Relaxed structures: I-42d AgGaTe2(101) on Fm-3m PbS(111)

3 cells of AgGaTe2(101) on 8 of PbS(111), with [11-1] along [1-21]; the film is strained by −1.2% and −4.0% in the plane and +3.0% along its normal. The learned potential PET-MAD placed the film on the substrate, for up to three pairs of terminations. DFT then relaxed up to 6 Å on each side of the interface, with the rest of the substrate held and the rest of the film rigid, and the same atoms of each slab alone.

The strained slab of I-42d AgGaTe2(101) alone (24 Ag, 24 Ga and 48 Te atoms), relaxed in r2SCAN+rVV10:
96
Lattice="0 7.2804 0 -16.8133 0 0 0 0 35.84" pbc="T T F"
Te -5.881 0.201 7.043
Te -11.486 2.628 7.043
Te -0.277 5.055 7.043
Ag -13.938 2.084 7.75
Ag -2.73 4.511 7.75
Ag -8.334 6.937 7.75
Ag -7.05 2.212 8.433
Ag -12.654 4.638 8.433
Ag -1.446 7.065 8.433
Te -16.18 1.622 9.023
Te -4.971 4.049 9.023
Te -10.575 6.476 9.023
Ga -11.074 1.753 9.455
Ga -16.678 4.18 9.455
Ga -5.469 6.607 9.455
Te -3.259 0.483 10.315
Te -8.864 2.909 10.315
Te -14.468 5.336 10.315
Ga -14.883 0.546 11.031
Ga -3.675 2.973 11.031
Ga -9.279 5.399 11.031
Te -12.637 1.735 11.582
Te -1.429 4.161 11.582
Te -7.033 6.588 11.582
Ag -7.584 1.855 12.49
Ag -13.188 4.281 12.49
Ag -1.979 6.708 12.49
Te -16.407 0.601 13.172
Te -5.198 3.028 13.172
Te -10.803 5.455 13.172
Ag -11.503 0.724 13.904
Ag -0.294 3.151 13.904
Ag -5.899 5.578 13.904
Te -9.174 1.913 14.725
Te -14.778 4.34 14.725
Te -3.57 6.767 14.725
Ga -4.173 1.935 15.327
Ga -9.778 4.362 15.327
Ga -15.382 6.789 15.327
Te -13.196 0.737 16.059
Te -1.987 3.164 16.059
Te -7.592 5.59 16.059
Ga -8.068 0.753 16.8
Ga -13.672 3.18 16.8
Ga -2.463 5.607 16.8
Te -5.813 1.933 17.373
Te -11.417 4.36 17.373
Te -0.209 6.787 17.373
Ag -0.773 2.039 18.255
Ag -6.378 4.466 18.255
Ag -11.982 6.893 18.255
Te -9.597 0.786 18.936
Te -15.201 3.213 18.936
Te -3.992 5.639 18.936
Ag -4.693 0.909 19.669
Ag -10.297 3.336 19.669
Ag -15.902 5.763 19.669
Te -2.363 2.098 20.491
Te -7.968 4.525 20.491
Te -13.572 6.951 20.491
Ga -14.176 2.12 21.092
Ga -2.967 4.546 21.092
Ga -8.571 6.973 21.092
Te -6.386 0.921 21.825
Te -11.99 3.348 21.825
Te -0.781 5.775 21.825
Ga -1.257 0.938 22.565
Ga -6.862 3.365 22.565
Ga -12.466 5.792 22.565
Te -15.816 2.118 23.138
Te -4.607 4.545 23.138
Te -10.211 6.972 23.138
Ag -10.665 2.264 24.003
Ag -16.269 4.69 24.003
Ag -5.06 7.117 24.003
Te -2.72 1.059 24.736
Te -8.324 3.486 24.736
Te -13.929 5.913 24.736
Ag -14.898 1.122 25.55
Ag -3.689 3.549 25.55
Ag -9.294 5.976 25.55
Te -12.467 2.365 26.081
Te -1.259 4.792 26.081
Te -6.863 7.218 26.081
Ga -7.265 2.412 26.91
Ga -12.87 4.839 26.91
Ga -1.661 7.266 26.91
Ga -10.811 1.122 27.591
Ga -16.416 3.548 27.591
Ga -5.207 5.975 27.591
Te -16.284 1.014 27.926
Te -5.075 3.441 27.926
Te -10.68 5.868 27.926
Te -3.427 0.036 28.815
Te -9.031 2.463 28.815
Te -14.636 4.89 28.815

The interface (24 Ag, 24 Ga, 56 Pb, 56 S and 48 Te atoms), relaxed in r2SCAN+rVV10:
208
Lattice="0 7.2804 0 -16.8133 0 0 0 0 61.44" pbc="T T F"
Pb -14.708 6.238 6.849
Pb -10.504 6.238 6.849
Pb -6.301 6.238 6.849
Pb -2.098 6.238 6.849
S -12.608 5.035 8.161
S -8.405 5.035 8.161
S -4.202 5.035 8.161
S 0.001 5.035 8.161
S -14.716 1.086 8.368
S -10.513 1.086 8.368
S -6.309 1.086 8.368
S -2.106 1.086 8.368
Pb -12.613 0.047 10.001
Pb -8.41 0.047 10.001
Pb -4.207 0.047 10.001
Pb -0.003 0.047 10.001
Pb -14.707 3.638 10.007
Pb -10.504 3.638 10.007
Pb -6.3 3.638 10.007
Pb -2.097 3.638 10.007
S -12.609 2.513 11.674
S -8.405 2.513 11.674
S -4.202 2.513 11.674
S 0.001 2.513 11.674
S -14.713 5.988 11.77
S -10.509 5.988 11.77
S -6.306 5.988 11.77
S -2.103 5.988 11.77
Pb -14.712 1.213 13.453
Pb -10.508 1.213 13.453
Pb -6.305 1.213 13.453
Pb -2.102 1.213 13.453
Pb -12.61 4.854 13.453
Pb -8.407 4.854 13.453
Pb -4.203 4.854 13.453
Pb 0 4.854 13.453
S -12.61 0 15.169
S -8.407 0 15.169
S -4.203 0 15.169
S 0 0 15.169
S -14.712 3.64 15.169
S -10.508 3.64 15.169
S -6.305 3.64 15.169
S -2.102 3.64 15.169
Pb -12.61 2.427 16.885
Pb -8.407 2.427 16.885
Pb -4.203 2.427 16.885
Pb 0 2.427 16.885
Pb -14.712 6.067 16.885
Pb -10.508 6.067 16.885
Pb -6.305 6.067 16.885
Pb -2.102 6.067 16.885
S -14.712 1.213 18.601
S -10.508 1.213 18.601
S -6.305 1.213 18.601
S -2.102 1.213 18.601
S -12.61 4.854 18.601
S -8.407 4.854 18.601
S -4.203 4.854 18.601
S 0 4.854 18.601
Pb -12.61 0 20.317
Pb -8.407 0 20.317
Pb -4.203 0 20.317
Pb 0 0 20.317
Pb -14.712 3.64 20.317
Pb -10.508 3.64 20.317
Pb -6.305 3.64 20.317
Pb -2.102 3.64 20.317
S -12.61 2.427 22.033
S -8.407 2.427 22.033
S -4.203 2.427 22.033
S 0 2.427 22.033
S -14.712 6.067 22.033
S -10.508 6.067 22.033
S -6.305 6.067 22.033
S -2.102 6.067 22.033
Pb -14.712 1.213 23.749
Pb -10.508 1.213 23.749
Pb -6.305 1.213 23.749
Pb -2.102 1.213 23.749
Pb -12.61 4.854 23.749
Pb -8.407 4.854 23.749
Pb -4.203 4.854 23.749
Pb 0 4.854 23.749
S -14.725 3.725 25.44
S -10.506 3.679 25.394
S -6.298 3.731 25.434
S -2.099 3.718 25.448
S -12.629 7.205 25.498
S -8.387 7.24 25.457
S -4.188 7.215 25.529
S 0 7.221 25.538
Pb -10.52 6.054 27.141
Pb -6.311 6.06 27.145
Pb -8.401 2.341 27.169
Pb -12.612 2.352 27.188
Pb -4.222 2.367 27.223
Pb -14.708 6.055 27.173
Pb -2.096 6.082 27.15
Pb -16.798 2.365 27.26
S -10.5 1.211 28.728
S -14.693 1.323 28.888
S -6.325 1.336 28.878
S -2.116 1.316 28.854
S -12.5 4.746 28.922
S -8.417 4.74 28.979
S -4.315 4.784 28.955
S -16.767 4.744 29.057
Pb -10.465 3.408 30.197
Pb -2.17 3.56 30.229
Pb -14.633 3.535 30.306
Pb -6.348 3.544 30.304
Te -5.585 0.522 32.575
Te -11.396 5.591 32.812
Te -0.152 2.895 32.946
Te -9.405 1.78 33.687
Te -3.844 4.053 33.728
Te -15.061 6.465 33.681
Ga -5.884 5.62 33.822
Ga -11.439 3.327 33.968
Ga -0.322 0.625 34.061
Ga -4.519 1.694 34.635
Ga -10.034 6.728 34.7
Ga -15.591 4.152 34.764
Te -13.453 2.772 35.441
Te -7.885 5.344 35.399
Te -2.386 0.355 35.519
Ag -14.085 0.113 36.079
Ag -8.451 2.704 36.101
Ag -2.853 4.962 36.108
Te -5.98 1.71 36.847
Te -0.339 4.108 36.877
Te -11.546 6.563 36.859
Ag -1.042 1.546 37.594
Ag -12.244 3.994 37.591
Ag -6.633 6.426 37.608
Te -15.531 0.322 38.431
Te -9.927 2.749 38.431
Te -4.322 5.176 38.431
Ga -10.53 0.3 39.033
Ga -4.926 2.727 39.033
Ga -16.135 5.154 39.033
Te -2.74 1.499 39.766
Te -13.949 3.925 39.766
Te -8.344 6.352 39.766
Ga -14.425 1.482 40.506
Ga -8.82 3.909 40.506
Ga -3.216 6.336 40.506
Te -12.17 0.302 41.079
Te -6.566 2.729 41.079
Te -0.961 5.155 41.079
Ag -7.13 0.196 41.961
Ag -1.526 2.623 41.961
Ag -12.735 5.05 41.961
Te -15.954 1.45 42.642
Te -10.349 3.876 42.642
Te -4.745 6.303 42.642
Ag -11.05 1.327 43.375
Ag -5.445 3.753 43.375
Ag -16.654 6.18 43.375
Te -8.72 0.138 44.196
Te -3.116 2.564 44.196
Te -14.325 4.991 44.196
Ga -3.72 0.116 44.798
Ga -14.929 2.543 44.798
Ga -9.324 4.969 44.798
Te -12.743 1.314 45.531
Te -7.138 3.741 45.531
Te -1.534 6.168 45.531
Ga -7.614 1.298 46.271
Ga -2.01 3.724 46.271
Ga -13.219 6.151 46.271
Te -5.36 0.117 46.844
Te -16.568 2.544 46.844
Te -10.964 4.971 46.844
Ag -0.32 0.012 47.726
Ag -11.528 2.438 47.726
Ag -5.924 4.865 47.726
Te -9.143 1.265 48.408
Te -3.539 3.692 48.408
Te -14.747 6.119 48.408
Ag -4.239 1.142 49.14
Ag -15.448 3.569 49.14
Ag -9.844 5.995 49.14
Te -13.121 2.365 49.992
Te -7.517 4.792 49.992
Te -1.912 7.219 49.992
Ga -8.105 2.335 50.565
Ga -2.5 4.762 50.565
Ga -13.709 7.189 50.565
Te -5.91 1.058 51.292
Te -0.305 3.485 51.292
Te -11.514 5.911 51.292
Ga -0.856 1.058 52.137
Ga -12.064 3.485 52.137
Ga -6.46 5.912 52.137
Te -9.826 2.107 52.543
Te -4.222 4.534 52.543
Te -15.431 6.961 52.543
Ag -4.085 1.784 53.187
Ag -15.294 4.21 53.187
Ag -9.689 6.637 53.187
Ag -14.221 1.593 53.851
Ag -8.617 4.02 53.851
Ag -3.012 6.447 53.851
Te -1.783 1.352 54.558
Te -12.992 3.779 54.558
Te -7.388 6.206 54.558

The strained slab of I-42d AgGaTe2(101) alone (24 Ag, 24 Ga and 48 Te atoms), relaxed in r2SCAN+rVV10:
96
Lattice="0 7.2804 0 -16.8133 0 0 0 0 35.84" pbc="T T F"
Te -5.67 0.57 7.013
Te -0.066 2.996 7.013
Te -11.275 5.424 7.011
Te -9.439 1.688 7.979
Te -3.833 4.116 7.979
Te -15.041 6.543 7.978
Ga -0.263 0.794 8.236
Ga -11.472 3.222 8.236
Ga -5.868 5.648 8.236
Ga -4.442 1.774 8.951
Ga -15.651 4.201 8.95
Ga -10.048 6.627 8.95
Te -2.297 0.42 9.729
Te -13.507 2.846 9.729
Te -7.902 5.273 9.729
Ag -14.058 0.191 10.366
Ag -8.453 2.618 10.367
Ag -2.848 5.045 10.367
Te -5.952 1.699 11.118
Te -0.347 4.126 11.118
Te -11.556 6.553 11.118
Ag -1.021 1.57 11.878
Ag -12.23 3.996 11.878
Ag -6.625 6.423 11.878
Te -15.53 0.307 12.699
Te -9.925 2.734 12.699
Te -4.321 5.16 12.699
Ga -10.529 0.285 13.3
Ga -4.925 2.712 13.3
Ga -16.134 5.139 13.3
Te -2.739 1.483 14.033
Te -13.948 3.91 14.033
Te -8.343 6.337 14.033
Ga -14.424 1.467 14.774
Ga -8.819 3.893 14.774
Ga -3.215 6.32 14.774
Te -12.169 0.286 15.347
Te -6.564 2.713 15.347
Te -0.96 5.14 15.347
Ag -7.129 0.181 16.228
Ag -1.525 2.608 16.228
Ag -12.733 5.035 16.228
Te -15.952 1.434 16.91
Te -10.348 3.861 16.91
Te -4.744 6.288 16.91
Ag -11.049 1.311 17.642
Ag -5.444 3.738 17.642
Ag -16.653 6.165 17.642
Te -8.719 0.122 18.464
Te -3.115 2.549 18.464
Te -14.324 4.976 18.464
Ga -3.719 0.1 19.065
Ga -14.927 2.527 19.065
Ga -9.323 4.954 19.065
Te -12.741 1.299 19.798
Te -7.137 3.725 19.798
Te -1.533 6.152 19.798
Ga -7.613 1.282 20.539
Ga -2.009 3.709 20.539
Ga -13.218 6.136 20.539
Te -5.358 0.102 21.112
Te -16.567 2.529 21.112
Te -10.963 4.955 21.112
Ag -11.527 2.423 21.993
Ag -5.923 4.85 21.993
Ag -0.319 7.277 21.993
Te -9.142 1.25 22.675
Te -3.538 3.676 22.675
Te -14.746 6.103 22.675
Ag -4.238 1.127 23.407
Ag -15.447 3.553 23.407
Ag -9.842 5.98 23.407
Te -13.12 2.35 24.26
Te -7.516 4.777 24.26
Te -1.911 7.204 24.26
Ga -8.104 2.32 24.833
Ga -2.499 4.747 24.833
Ga -13.708 7.173 24.833
Te -5.908 1.042 25.56
Te -0.304 3.469 25.56
Te -11.513 5.896 25.56
Ga -0.854 1.043 26.405
Ga -12.063 3.47 26.405
Ga -6.459 5.897 26.405
Te -9.825 2.092 26.811
Te -4.221 4.519 26.811
Te -15.429 6.946 26.811
Ag -4.084 1.768 27.454
Ag -15.292 4.195 27.454
Ag -9.688 6.622 27.454
Ag -14.22 1.578 28.118
Ag -8.615 4.005 28.118
Ag -3.011 6.432 28.118
Te -1.782 1.337 28.826
Te -12.991 3.764 28.826
Te -7.387 6.19 28.826
